Relaxed crystal structures

ZrSiO (P4/nmm), relaxed in r2SCAN:
{"group": "P4/nmm", "origin": 2, "cell": {"a": 3.298, "c": 7.302}, "sites": [["Si", "2a", 0.75, 0.25, 0], ["Zr", "2c", 0.25, 0.25, 0.3092], ["O", "2c", 0.25, 0.25, 0.6097]]}

HfZr2As3 (I4/mmm), relaxed in r2SCAN:
{"group": "I4/mmm", "cell": {"a": 3.843, "c": 16.363}, "sites": [["Hf", "2a", 0, 0, 0], ["Zr", "4e", 0, 0, 0.3281], ["As", "2b", 0, 0, 0.5], ["As", "4e", 0, 0, 0.1633]]}

Zr4Sb2O (I4/mmm), relaxed in r2SCAN:
{"group": "I4/mmm", "cell": {"a": 4.329, "c": 15.099}, "sites": [["Zr", "4c", 0, 0.5, 0], ["Zr", "4e", 0, 0, 0.1655], ["Sb", "4e", 0, 0, 0.3567], ["O", "2a", 0, 0, 0]]}

HfZrAs (I4/mmm), relaxed in r2SCAN:
{"group": "I4/mmm", "cell": {"a": 3.925, "c": 15.163}, "sites": [["Hf", "4c", 0, 0.5, 0], ["Zr", "4e", 0, 0, 0.1792], ["As", "4e", 0, 0, 0.3641]]}

Zr2AsO2 (P-3m1), relaxed in r2SCAN:
{"group": "P-3m1", "cell": {"a": 3.683, "c": 6.347}, "sites": [["Zr", "2d", "1/3", "2/3", 0.2851], ["O", "2d", "1/3", "2/3", 0.6273], ["As", "1a", 0, 0, 0]]}

Zr2PbO (P-3m1), relaxed in r2SCAN:
{"group": "P-3m1", "cell": {"a": 3.305, "c": 16.691}, "sites": [["Zr", "2d", "1/3", "2/3", 0.0758], ["Zr", "2d", "1/3", "2/3", 0.768], ["Pb", "2d", "1/3", "2/3", 0.3883], ["O", "2c", 0, 0, 0.1532]]}

Zr2O (P-3m1), relaxed in r2SCAN:
{"group": "P-3m1", "cell": {"a": 3.275, "c": 5.195}, "sites": [["Zr", "2d", "1/3", "2/3", 0.2584], ["O", "1a", 0, 0, 0]]}

HfZr2Pd3 (P4mm), relaxed in r2SCAN:
{"group": "P4mm", "cell": {"a": 3.405, "c": 9.561}, "sites": [["Hf", "1a", 0, 0, 0], ["Pd", "1b", 0.5, 0.5, 0.1682], ["Zr", "1a", 0, 0, 0.3447], ["Zr", "1b", 0.5, 0.5, 0.5543], ["Pd", "1a", 0, 0, 0.6988], ["Pd", "1b", 0.5, 0.5, 0.8655]]}

HfZr2Pd2 (P4/nmm), relaxed in r2SCAN:
{"group": "P4/nmm", "origin": 2, "cell": {"a": 3.364, "c": 16.973}, "sites": [["Pd", "2c", 0.25, 0.25, 0.048], ["Zr", "2c", 0.25, 0.25, 0.8699], ["Hf", "2c", 0.25, 0.25, 0.2464], ["Pd", "2c", 0.25, 0.25, 0.6581], ["Zr", "2c", 0.25, 0.25, 0.4412]]}

HfZr2Pd2 (P4/nmm), relaxed in PBEsol:
{"group": "P4/nmm", "origin": 2, "cell": {"a": 3.334, "c": 16.835}, "sites": [["Pd", "2c", 0.25, 0.25, 0.0475], ["Hf", "2c", 0.25, 0.25, 0.872], ["Zr", "2c", 0.25, 0.25, 0.2454], ["Pd", "2c", 0.25, 0.25, 0.6549], ["Zr", "2c", 0.25, 0.25, 0.4414]]}

HfZrPd (P4/nmm), relaxed in PBEsol:
{"group": "P4/nmm", "origin": 2, "cell": {"a": 3.314, "c": 20.935}, "sites": [["Pd", "2c", 0.25, 0.25, 0.0389], ["Hf", "2c", 0.25, 0.25, 0.8964], ["Zr", "2c", 0.25, 0.25, 0.201], ["Hf", "2c", 0.25, 0.25, 0.7045], ["Pd", "2c", 0.25, 0.25, 0.3726], ["Zr", "2c", 0.25, 0.25, 0.5473]]}

HfZrPd (P4/nmm), relaxed in PBEsol:
{"group": "P4/nmm", "origin": 2, "cell": {"a": 3.305, "c": 31.545}, "sites": [["Pd", "2c", 0.25, 0.25, 0.0258], ["Hf", "2c", 0.25, 0.25, 0.9309], ["Zr", "2c", 0.25, 0.25, 0.1338], ["Hf", "2c", 0.25, 0.25, 0.8033], ["Pd", "2c", 0.25, 0.25, 0.2474], ["Zr", "2c", 0.25, 0.25, 0.6984], ["Hf", "2c", 0.25, 0.25, 0.3636], ["Pd", "2c", 0.25, 0.25, 0.5852], ["Zr", "2c", 0.25, 0.25, 0.4684]]}

Hf6Zr8Pd7 (I4/mmm), relaxed in PBEsol:
{"group": "I4/mmm", "cell": {"a": 3.299, "c": 73.856}, "sites": [["Pd", "2a", 0, 0, 0], ["Zr", "4e", 0, 0, 0.4773], ["Hf", "4e", 0, 0, 0.0493], ["Pd", "4e", 0, 0, 0.4288], ["Zr", "4e", 0, 0, 0.0944], ["Hf", "4e", 0, 0, 0.3791], ["Pd", "4e", 0, 0, 0.1426], ["Zr", "4e", 0, 0, 0.3341], ["Hf", "4e", 0, 0, 0.1927], ["Zr", "4e", 0, 0, 0.2801], ["Pd", "4e", 0, 0, 0.2391]]}

Hf3Zr4Pd4 (P4/nmm), relaxed in PBEsol:
{"group": "P4/nmm", "origin": 2, "cell": {"a": 3.311, "c": 37.954}, "sites": [["Pd", "2c", 0.25, 0.25, 0.0211], ["Zr", "2c", 0.25, 0.25, 0.942], ["Hf", "2c", 0.25, 0.25, 0.1097], ["Pd", "2c", 0.25, 0.25, 0.8481], ["Zr", "2c", 0.25, 0.25, 0.1966], ["Hf", "2c", 0.25, 0.25, 0.7518], ["Pd", "2c", 0.25, 0.25, 0.2905], ["Zr", "2c", 0.25, 0.25, 0.6646], ["Hf", "2c", 0.25, 0.25, 0.3869], ["Pd", "2c", 0.25, 0.25, 0.5706], ["Zr", "2c", 0.25, 0.25, 0.4739]]}

HfZr3Pd2 (P4mm), relaxed in r2SCAN:
{"group": "P4mm", "cell": {"a": 3.342, "c": 32.012}, "sites": [["Pd", "1a", 0, 0, 0.0255], ["Zr", "1b", 0.5, 0.5, 0.0694], ["Hf", "1a", 0, 0, 0.1334], ["Zr", "1b", 0.5, 0.5, 0.1958], ["Pd", "1a", 0, 0, 0.2492], ["Zr", "1b", 0.5, 0.5, 0.3012], ["Zr", "1a", 0, 0, 0.3639], ["Pd", "1b", 0.5, 0.5, 0.4177], ["Hf", "1a", 0, 0, 0.4682], ["Zr", "1b", 0.5, 0.5, 0.53], ["Pd", "1a", 0, 0, 0.5833], ["Zr", "1b", 0.5, 0.5, 0.6357], ["Zr", "1a", 0, 0, 0.6985], ["Pd", "1b", 0.5, 0.5, 0.7505], ["Zr", "1a", 0, 0, 0.8037], ["Hf", "1b", 0.5, 0.5, 0.8663], ["Zr", "1a", 0, 0, 0.9302], ["Pd", "1b", 0.5, 0.5, 0.9741]]}

HfZr3Pd2 (P4mm), relaxed in r2SCAN:
{"group": "P4mm", "cell": {"a": 3.32, "c": 10.791}, "sites": [["Hf", "1a", 0, 0, 0], ["Zr", "1a", 0, 0, 0.3119], ["Zr", "1b", 0.5, 0.5, 0.4997], ["Zr", "1b", 0.5, 0.5, 0.8157], ["Pd", "1a", 0, 0, 0.6559], ["Pd", "1b", 0.5, 0.5, 0.1515]]}

HfZr3Pd2 (Fd-3m), relaxed in r2SCAN:
{"group": "Fd-3m", "origin": 2, "cell": {"a": 12.491}, "sites": [["Hf", "16d", 0.5, 0.5, 0.5], ["Zr", "48f", 0.3129, 0.125, 0.125], ["Pd", "32e", 0.2845, 0.2845, 0.2845]]}

HfZr3Pd2 (Fmm2), relaxed in r2SCAN:
{"group": "Fmm2", "cell": {"a": 5.404, "b": 8.935, "c": 9.976}, "sites": [["Hf", "4a", 0, 0, 0.165], ["Zr", "4a", 0, 0, 0.8635], ["Zr", "8c", 0, 0.3372, 0.0147], ["Pd", "8b", 0.25, 0.25, 0.2638]]}
